Relaxed surfaces of TlGaSiSe4 (I222)

Miller indices refer to the conventional cell with roughly a = 8.1 Å, b = 7.9 Å, c = 6.1 Å. A slab's termination, or an adsorbate's site, needn't be the most stable one. Unless it was free, the lattice is the bulk crystal's, which may come from another functional.

A (110) slab (6 Ga, 24 Se, 6 Si and 6 Tl atoms), relaxed in r2SCAN+rVV10:
42
Lattice="6.0958 0 0 0 11.3656 0 0 0 31.4467" pbc="T T F"
Tl 5.999 11.358 7.558
Se 4.667 2.887 8.241
Se 1.651 8.614 8.26
Se 4.522 6.783 9.928
Se 1.416 1.094 10.045
Ga 3.04 2.921 10.01
Si 6.075 2.899 10.039
Se 1.41 4.67 9.994
Si 3.089 8.549 10.026
Ga 0.056 8.534 10.069
Se 4.532 10.354 10.135
Se 4.638 2.869 11.823
Se 1.686 8.517 11.844
Tl 6.023 5.757 12.823
Tl 2.976 0.08 12.935
Se 1.604 2.972 13.932
Se 4.69 8.674 13.933
Se 4.466 1.169 15.731
Si 3.035 2.959 15.723
Ga 6.084 2.959 15.723
Se 4.466 4.749 15.716
Se 1.452 6.852 15.682
Si 0.024 8.642 15.723
Ga 3.071 8.642 15.723
Se 1.452 10.432 15.765
Se 1.604 2.947 17.514
Se 4.69 8.61 17.513
Tl 2.976 5.839 18.512
Tl 6.023 0.162 18.624
Se 4.638 3.05 19.624
Se 1.686 8.767 19.603
Se 4.532 6.93 21.311
Ga 3.04 2.997 21.437
Si 6.075 3.02 21.407
Se 1.416 4.824 21.402
Ga 0.056 8.75 21.378
Si 3.089 8.735 21.421
Se 1.41 1.248 21.453
Se 4.522 10.501 21.519
Se 4.667 3.031 23.206
Se 1.651 8.67 23.187
Tl 5.999 5.926 23.889

A (010) slab (4 Ga, 16 Se, 4 Si and 4 Tl atoms), relaxed in r2SCAN+rVV10:
28
Lattice="6.0958 0 0 0 8.092 0 0 0 28.9073" pbc="T T F"
Se 4.467 1.248 7.204
Se 1.629 6.844 7.204
Ga 0 0 8.439
Si 3.048 0 8.475
Tl 3.048 4.046 8.554
Se 1.611 1.272 9.743
Se 4.485 6.82 9.743
Se 4.654 2.784 11.19
Se 1.442 5.308 11.19
Tl 0 0 12.426
Si 0 4.046 12.453
Ga 3.048 4.046 12.481
Se 1.42 2.782 13.731
Se 4.675 5.31 13.731
Se 4.468 1.264 15.177
Se 1.628 6.828 15.177
Ga 0 0 16.427
Si 3.048 0 16.454
Tl 3.048 4.046 16.481
Se 1.606 1.262 17.717
Se 4.489 6.83 17.717
Se 4.659 2.774 19.164
Se 1.437 5.318 19.164
Tl 0 0 20.353
Si 0 4.046 20.432
Ga 3.048 4.046 20.468
Se 1.419 2.798 21.703
Se 4.677 5.294 21.703

A (100) slab (4 Ga, 16 Se, 4 Si and 4 Tl atoms), relaxed in r2SCAN+rVV10:
28
Lattice="6.0958 0 0 0 7.9809 0 0 0 29.0672" pbc="T T F"
Se 4.486 2.748 7.214
Se 1.609 5.232 7.214
Ga 0 3.99 8.491
Si 3.048 3.99 8.462
Tl 0 0 8.557
Se 1.627 2.712 9.754
Se 4.469 5.269 9.754
Se 4.677 1.266 11.234
Se 1.418 6.715 11.234
Si 0 0 12.517
Ga 3.048 0 12.492
Tl 3.048 3.99 12.484
Se 1.439 1.26 13.774
Se 4.657 6.721 13.774
Se 4.487 2.731 15.293
Se 1.609 5.25 15.293
Si 3.048 3.99 16.55
Tl 0 0 16.583
Ga 0 3.99 16.575
Se 1.629 2.725 17.833
Se 4.466 5.256 17.833
Se 4.674 1.278 19.313
Se 1.421 6.703 19.313
Tl 3.048 3.99 20.51
Si 0 0 20.605
Ga 3.048 0 20.576
Se 1.439 1.242 21.853
Se 4.657 6.739 21.853

A (121) slab (4 Ga, 16 Se, 4 Si and 4 Tl atoms), relaxed in r2SCAN+rVV10 with the first 14 atoms held:
28
Lattice="6.4485 0 0 2.196 9.8902 0 0 0 25.2021" pbc="T T F"
Si 1.029 1.65 10.286
Se 5.224 1.997 10.512
Se 3.892 9.476 11.025
Se 5.281 6.048 11.186
Se 1.931 3.366 11.509
Ga 6.037 3.849 11.829
Tl 7.135 8.794 11.829
Si 4.596 6.047 13.373
Se 2.342 6.394 13.598
Se 5.263 3.983 14.112
Se 0.203 0.555 14.272
Se 5.499 7.762 14.595
Tl 2.058 3.3 14.916
Ga 3.156 8.245 14.916
Se 3.861 7.462 7.463
Se 6.745 4.957 7.652
Si 5.991 6.93 7.827
Se 1.655 1.634 8.086
Se 7.016 8.797 8.477
Ga 4.647 9.38 8.727
Tl 3.461 4.377 8.753
Si 5.984 0.543 16.472
Se 3.733 0.894 16.718
Se 2.405 8.372 17.205
Ga 4.621 3.013 17.401
Se 3.464 4.925 17.525
Se 6.865 2.307 17.65
Tl 5.503 7.175 17.752

A (332) slab (7 Ga, 28 Se, 7 Si and 7 Tl atoms), relaxed in r2SCAN+rVV10 with the first 19 atoms held:
49
Lattice="10.7657 0 0 -0.0829 11.3653 0 0 0 25.6612" pbc="T T F"
Se 5.817 6.658 11.16
Se 9.185 8.464 11.184
Se 5.807 10.24 11.185
Tl 0.328 11.29 11.222
Se 2.118 8.432 11.359
Si 4.479 2.756 12.026
Ga 4.437 8.439 12.026
Se 3.27 0.957 12.768
Se 6.638 2.762 12.793
Se 3.259 4.538 12.793
Tl 8.547 5.588 12.831
Se 10.336 2.73 12.968
Ga 1.89 2.737 13.635
Si 1.849 8.42 13.635
Se 0.64 6.62 14.377
Se 4.008 8.426 14.401
Se 0.629 10.202 14.402
Tl 5.916 11.252 14.439
Se 7.706 8.394 14.577
Se 3.676 8.222 7.64
Si 1.564 8.418 7.832
Se 0.201 6.675 7.978
Se 0.336 10.255 8.012
Se 7.284 8.486 8.132
Tl 5.136 10.997 8.24
Ga 9.576 8.5 8.805
Se 1.129 2.668 9.192
Si 9.787 2.791 9.376
Se 8.462 0.997 9.544
Se 8.475 4.57 9.566
Se 4.75 2.741 9.74
Tl 2.848 5.522 9.745
Ga 7.042 2.784 10.429
Si 7.027 8.448 10.41
Si 10.054 2.721 15.262
Ga 10.013 8.383 15.265
Se 8.818 0.96 16.012
Se 1.448 2.701 15.995
Se 8.802 4.514 15.967
Tl 3.497 5.404 16.095
Ga 7.221 2.758 16.214
Se 5.012 2.495 16.289
Si 7.449 8.405 16.871
Se 6.172 10.192 17.549
Se 6.227 6.627 17.615
Se 9.603 8.374 17.623
Tl 1.13 10.779 17.573
Ga 4.639 8.4 17.789
Se 2.433 8.087 17.97

A (141) slab (6 Ga, 24 Se, 6 Si and 6 Tl atoms), relaxed in r2SCAN+rVV10 with the first 16 atoms held:
42
Lattice="10.1311 0 0 2.27 10.5237 0 0 0 25.4006" pbc="T T F"
Se 5.029 5.407 10.816
Se 5.652 9.056 10.892
Si 3.232 0.774 11.344
Se 11.815 8.072 11.296
Ga 3.668 9.045 12.267
Tl 8.733 9.045 12.267
Se 5.102 1.607 12.373
Se 1.361 0.902 12.662
Se 1.984 4.551 12.739
Se 8.147 3.567 13.142
Si 1.834 6.792 13.19
Tl 5.066 4.539 14.114
Ga 10.131 4.539 14.114
Se 3.704 7.625 14.219
Se 10.095 6.92 14.508
Se 8.447 0.045 14.585
Se 10.739 7.537 7.247
Se 6.746 6.542 7.574
Si 10.789 9.524 8.233
Se 0.158 0.163 8.425
Ga 8.678 7.518 8.547
Tl 3.776 7.636 8.656
Se 7.013 3.056 8.993
Se 8.749 9.926 9.013
Se 3.092 2.013 9.444
Si 6.889 5.275 9.482
Tl 10.031 2.881 10.411
Ga 5.06 3.011 10.389
Se 8.775 6.108 10.499
Si 8.273 2.289 15.045
Se 6.769 9.582 14.987
Tl 1.488 0.082 15.842
Ga 6.468 0.052 16.008
Se 10.165 3.125 16.064
Se 6.441 2.421 16.377
Se 7.027 6.053 16.458
Se 3.139 4.765 16.893
Si 6.924 8.3 16.893
Ga 4.766 6.261 17.231
Tl 10.575 6.05 17.573
Se 8.751 9.143 17.934
Se 4.989 8.431 18.141

A (111) slab (5 Ga, 20 Se, 5 Si and 5 Tl atoms), relaxed in r2SCAN+rVV10 with the first 11 atoms held:
35
Lattice="10.0426 0 0 -3.7001 9.4313 0 0 0 24.8128" pbc="T T F"
Se -0.503 3.703 10.728
Se 5.788 4.08 11.356
Se -2.239 7.04 11.378
Se 3.824 7.571 12.264
Si 2.642 1.505 12.471
Tl 7.664 1.505 12.471
Ga 5.814 6.221 12.471
Se 4.518 0.232 12.806
Se 0.767 0.608 13.435
Se 2.782 3.569 13.456
Se -1.198 4.1 14.342
Se -0.101 1.756 6.971
Se 7.517 4.965 8.1
Se 4.459 7.065 8.335
Tl -2.771 8.72 8.296
Ga -0.933 3.219 8.403
Si 2.845 8.338 8.866
Se 6.513 1.086 9.31
Se 0.789 7.571 9.263
Se 2.473 1.618 10.191
Ga 4.464 0.295 10.394
Tl 2.725 4.99 10.357
Si 7.67 4.998 10.361
Ga 0.787 2.721 14.544
Si 3.953 7.457 14.558
Tl -1.184 7.599 14.833
Se 5.805 6.179 14.886
Se 7.791 0.114 15.525
Se 2.07 6.621 15.554
Ga 1.869 8.95 16.072
Tl 4.066 3.569 16.451
Si -0.653 4.376 16.505
Se 3.691 0.541 16.721
Se 0.866 2.799 16.965
Se -1.367 5.911 17.743

A (411) slab (6 Ga, 24 Se, 6 Si and 6 Tl atoms), relaxed in r2SCAN+rVV10 with the first 16 atoms held:
42
Lattice="10.0426 0 0 -2.3789 10.4996 0 0 0 25.4745" pbc="T T F"
Se 5.788 5.673 10.807
Se 6.482 2.039 10.934
Se 2.503 2.992 11.332
Tl -1.058 10.292 11.366
Si 3.964 10.292 11.366
Ga 4.492 2.028 12.299
Se 5.839 9.467 12.392
Se 2.088 10.143 12.674
Se 2.782 6.509 12.8
Si 2.642 4.263 13.233
Tl 7.664 4.263 13.233
Se -1.198 7.462 13.198
Ga 0.792 6.498 14.166
Se 4.518 3.438 14.259
Se 0.767 4.114 14.541
Se 1.461 0.48 14.667
Se 1.527 3.632 7.241
Se 7.504 4.573 7.542
Tl 6.018 1.475 7.903
Si 1.521 1.613 8.139
Se 3.122 0.237 8.391
Ga -0.585 3.633 8.514
Se 9.509 1.224 8.912
Se 7.77 8.064 8.992
Se 3.857 9.055 9.436
Si 7.634 5.848 9.45
Tl 2.6 5.909 9.712
Ga 5.861 8.075 10.439
Se -0.521 5.003 10.476
Se 7.5 1.434 15.032
Si -1.055 8.735 15.129
Tl 4.04 8.492 15.284
Ga 9.499 0.497 16.021
Se 0.799 7.859 16.127
Se 7.801 4.999 16.411
Se 7.15 8.628 16.469
Si 7.667 2.744 16.918
Tl 2.552 3.02 17.011
Se 3.66 5.983 17.101
Ga 5.584 4.838 17.22
Se 9.498 1.915 17.962
Se 5.775 2.679 18.192

A (201) slab (7 Ga, 28 Se, 7 Si and 7 Tl atoms), relaxed in r2SCAN+rVV10:
49
Lattice="7.9809 0 0 0 14.6326 0 0 0 25.0391" pbc="T T F"
Se 5.305 14.538 7.21
Se 6.759 7.311 7.337
Se 6.689 3.245 7.408
Tl 4.19 5.102 7.429
Se 5.067 10.649 7.534
Si 4.421 12.614 7.919
Ga 7.589 5.196 8.034
Se 1.253 9.802 8.832
Se 2.714 2.655 8.962
Ga 3.993 0.624 9.119
Si 0.028 7.928 9.149
Tl 7.864 0.859 9.205
Se 2.755 13.179 9.314
Se 1.296 6.004 9.479
Se 5.204 5.068 10.553
Tl 4.028 10.338 10.674
Se 6.742 12.509 10.66
Si 3.985 3.141 10.816
Ga 0.034 10.46 10.797
Se 6.742 8.404 11.003
Se 5.231 1.246 11.098
Se 1.272 0.261 12.271
Se 2.691 7.743 12.401
Ga 3.926 5.683 12.52
Tl 7.96 5.683 12.52
Si 0.005 12.999 12.52
Se 2.691 3.622 12.638
Se 1.272 11.104 12.768
Se 5.231 10.119 13.941
Se 6.742 2.962 14.037
Ga 0.034 0.905 14.242
Si 3.985 8.224 14.223
Tl 4.028 1.028 14.365
Se 6.742 13.489 14.38
Se 5.204 6.297 14.486
Se 1.296 5.361 15.56
Se 2.755 12.819 15.725
Tl 7.864 10.506 15.834
Si 0.028 3.437 15.89
Ga 3.993 10.742 15.92
Se 2.714 8.71 16.077
Se 1.253 1.564 16.207
Ga 7.589 6.169 17.005
Si 4.421 13.384 17.12
Se 5.067 0.717 17.505
Tl 4.19 6.264 17.61
Se 6.689 8.121 17.631
Se 6.759 4.055 17.702
Se 5.305 11.46 17.829

A (101) slab (3 Ga, 12 Se, 3 Si and 3 Tl atoms), relaxed in r2SCAN+rVV10 with the first 7 atoms held:
21
Lattice="6.4485 0 0 -1.5098 6.2693 0 0 0 27.4849" pbc="T T F"
Se 3.929 5.45 12.069
Ga 4.665 1.405 12.601
Tl 0.686 4.539 12.601
Se 2.322 1.636 13.132
Se 5.479 2.378 14.654
Si 3.225 2.54 15.035
Se 2.54 4.693 15.416
Se 0.324 3.131 6.889
Tl 3.296 2.346 7.683
Ga -0.423 4.793 8.144
Se 3.737 5.552 8.26
Se 1.913 0.043 9.796
Si 6.09 0.256 10.144
Se 5.373 2.397 10.513
Se 2.542 1.457 16.942
Ga 1.795 3.669 17.471
Tl 5.728 0.615 17.601
Se -0.577 4.013 17.938
Se 2.55 4.7 19.531
Si 0.412 5.317 19.481
Se 0.973 0.646 20.465

A (312) slab (6 Ga, 24 Se, 6 Si and 6 Tl atoms), relaxed in r2SCAN+rVV10 with the first 14 atoms held:
42
Lattice="6.4485 0 0 -0.5478 15.5882 0 0 0 25.4815" pbc="T T F"
Tl 2.881 3.677 11.116
Se 3.008 0.313 11.663
Se 6.124 2.977 11.906
Ga 5.351 0.699 12.095
Si 1.852 8.493 12.095
Se 1.168 6.329 12.406
Se 4.106 8.765 12.407
Tl 0.824 13.309 13.075
Se 0.95 9.946 13.621
Se 4.067 12.61 13.864
Si 0.343 2.538 14.054
Ga 3.293 10.332 14.054
Se 6.107 0.373 14.364
Se 2.596 2.81 14.365
Tl 5.679 15.396 7.266
Se 5.975 12.175 7.437
Se 2.519 14.877 8.01
Se 4.516 2.711 8.188
Se 1.222 5.014 8.501
Ga 1.357 12.832 8.517
Si 5.521 4.505 8.697
Tl 4.643 9.895 9.284
Se 4.536 6.244 9.702
Se 1.245 8.917 9.904
Ga 0.459 6.66 10.143
Si 3.322 14.464 10.126
Se 2.625 12.276 10.437
Se 5.575 14.736 10.369
Tl 5.835 7.468 15.292
Se 5.876 3.992 15.558
Se 2.65 6.584 15.778
Si 4.773 12.143 16.018
Ga 1.738 4.326 16.056
Se 0.596 12.451 16.222
Se 4.022 10.009 16.313
Tl 4.096 1.27 17.093
Ga -0.23 14.386 17.356
Se 3.959 13.594 17.56
Si 3.672 5.875 17.651
Se 1.029 0.816 17.948
Se 2.565 4.065 18.313
Se 5.445 6.713 18.419

A (310) slab (4 Ga, 16 Se, 4 Si and 4 Tl atoms), relaxed in r2SCAN+rVV10 with the first 9 atoms held:
28
Lattice="6.0958 0 0 3.0479 12.6366 0 0 0 25.274" pbc="T T F"
Ga 3.048 3.886 11.359
Si 6.096 3.886 11.359
Se 1.43 5.492 12.151
Se 7.714 9.759 12.311
Tl 3.048 0.106 12.637
Se 4.666 3.09 12.963
Se 4.477 7.356 13.123
Si 3.048 8.962 13.915
Ga 6.096 8.962 13.915
Se 4.698 12.271 7.152
Tl 6.057 2.419 7.765
Se 7.569 9.887 7.894
Si 6.14 11.45 8.717
Ga 3.1 11.422 8.757
Se 4.533 0.404 9.585
Se 4.674 4.682 9.741
Tl 3.011 7.788 10.274
Se 4.73 10.635 10.337
Se 1.424 2.293 10.511
Se 1.584 2.218 14.697
Se 4.485 10.546 14.698
Tl 6.123 5.039 15.219
Se 7.715 8.159 15.485
Se 7.468 12.435 15.541
Si 3.012 1.426 16.349
Ga 6.064 1.359 16.342
Se 4.467 2.998 17.134
Se 1.592 0.666 17.923
